Relaxed point defects in AgGaTe2 (I-42d)

Each is one defect in a periodic cell, named by the atoms that it adds and removes. Nearby atoms may have rearranged, and its site needn't be the most stable one. Unless it was free, the lattice is the bulk crystal's, which may come from another functional.

One interstitial H atom (Ag12Ga12HTe24, charge +1), loosely relaxed in r2SCAN+rVV10:
49
Lattice="-9.49 3.1633 -6.0243 -3.1633 9.49 6.0243 3.1633 9.49 -6.0243" pbc="T T T"
Ag -6.341 9.474 -9.084
Ga -3.089 12.54 -8.971
Ag -6.712 16.115 -8.738
Te -7.941 7.805 -7.577
Te -7.928 14.025 -7.555
Te -4.761 11.133 -7.55
Ga -6.245 6.43 -6.163
Ag -9.455 9.545 -6.067
Ag -3.134 9.483 -6.029
Ga -6.293 12.637 -6.036
Te -7.631 4.567 -4.725
Te 1.441 7.876 -4.552
Te -4.843 14.245 -4.562
Te -7.803 17.39 -4.556
Te -4.848 7.909 -4.533
Te -7.797 11.095 -4.534
Te -1.476 11.088 -4.53
H -8.453 5.67 -3.664
Ga -6.335 9.504 -3.068
Ga -0.043 9.451 -3.077
Ga -6.314 15.822 -3.07
Ag -3.157 6.301 -3.049
Ag -9.526 12.669 -3.049
Ag -3.186 12.665 -3.027
Ag -3.199 18.983 -3.031
Te -1.603 1.71 -1.562
Te -7.901 14.345 -1.574
Te -1.57 14.338 -1.554
Te -4.743 4.632 -1.53
Te -7.882 8.031 -1.517
Te -1.611 8.011 -1.547
Te -11.083 10.96 -1.548
Te -4.761 10.957 -1.548
Te -4.752 17.276 -1.538
Ag 0.035 12.642 -0.068
Ga -3.167 15.792 -0.065
Ag -0.105 18.94 -0.073
Ga -3.172 3.148 -0.028
Ag -6.296 6.328 -0.011
Ga -9.519 9.488 -0.035
Ga -3.173 9.499 -0.048
Ag -6.315 12.667 -0.044
Te -1.737 4.826 1.403
Te -8.013 11.069 1.44
Te -1.691 11.083 1.438
Te -4.651 7.95 1.477
Te -4.629 14.232 1.463
Ga -3.167 12.638 2.944
Ga -3.206 6.358 2.964

One interstitial H atom (Ag12Ga12HTe24, charge -1), relaxed in r2SCAN+rVV10:
49
Lattice="-9.49 3.1633 -6.0243 -3.1633 9.49 6.0243 3.1633 9.49 -6.0243" pbc="T T T"
Ag -6.209 9.49 -9.147
Ag -6.34 15.727 -8.959
Te -7.939 7.882 -7.699
Te -4.686 11.145 -7.551
Te -7.935 14.062 -7.468
Ag -3.08 9.434 -6.074
Ga -6.283 12.593 -6.031
Ag -9.521 15.79 -5.951
Ga -7.086 6.985 -5.374
Te 1.493 7.881 -4.566
Te -7.736 10.987 -4.561
Te -7.826 4.613 -4.508
H -8.019 7.865 -4.461
Te -4.764 7.856 -4.537
Te -1.422 11.047 -4.542
Te -4.804 14.175 -4.548
Te -7.698 17.334 -4.549
Ag -3.067 6.197 -3.084
Ga -6.266 3.126 -3.031
Ga -6.207 9.436 -3.031
Ga 0.043 9.461 -3.04
Ag -3.131 12.598 -3.001
Ga -6.331 15.655 -2.984
Ag -9.173 12.661 -2.917
Te -1.642 8.055 -1.597
Te -10.957 10.94 -1.573
Te -4.69 17.228 -1.59
Te -1.55 1.692 -1.534
Te -4.704 4.616 -1.521
Te -7.855 7.998 -1.509
Te -4.772 11.001 -1.465
Te -1.523 14.326 -1.532
Te -8.059 14.627 -1.42
Ag -6.525 12.757 -0.213
Ag -0.058 6.376 -0.127
Ga -3.142 15.788 -0.05
Ga -3.123 3.156 -0.012
Ag -6.287 6.306 0.007
Ga -9.441 9.455 -0.009
Ga -3.15 9.531 -0.019
Te -4.612 14.127 1.365
Te -1.635 4.721 1.488
Te -4.568 7.881 1.485
Te -7.962 11.059 1.469
Te -1.633 10.965 1.577
Ga -3.139 12.629 2.947
Ga -3.091 6.304 2.991
Ag -6.276 9.472 2.975
Ag -3.135 9.403 5.918
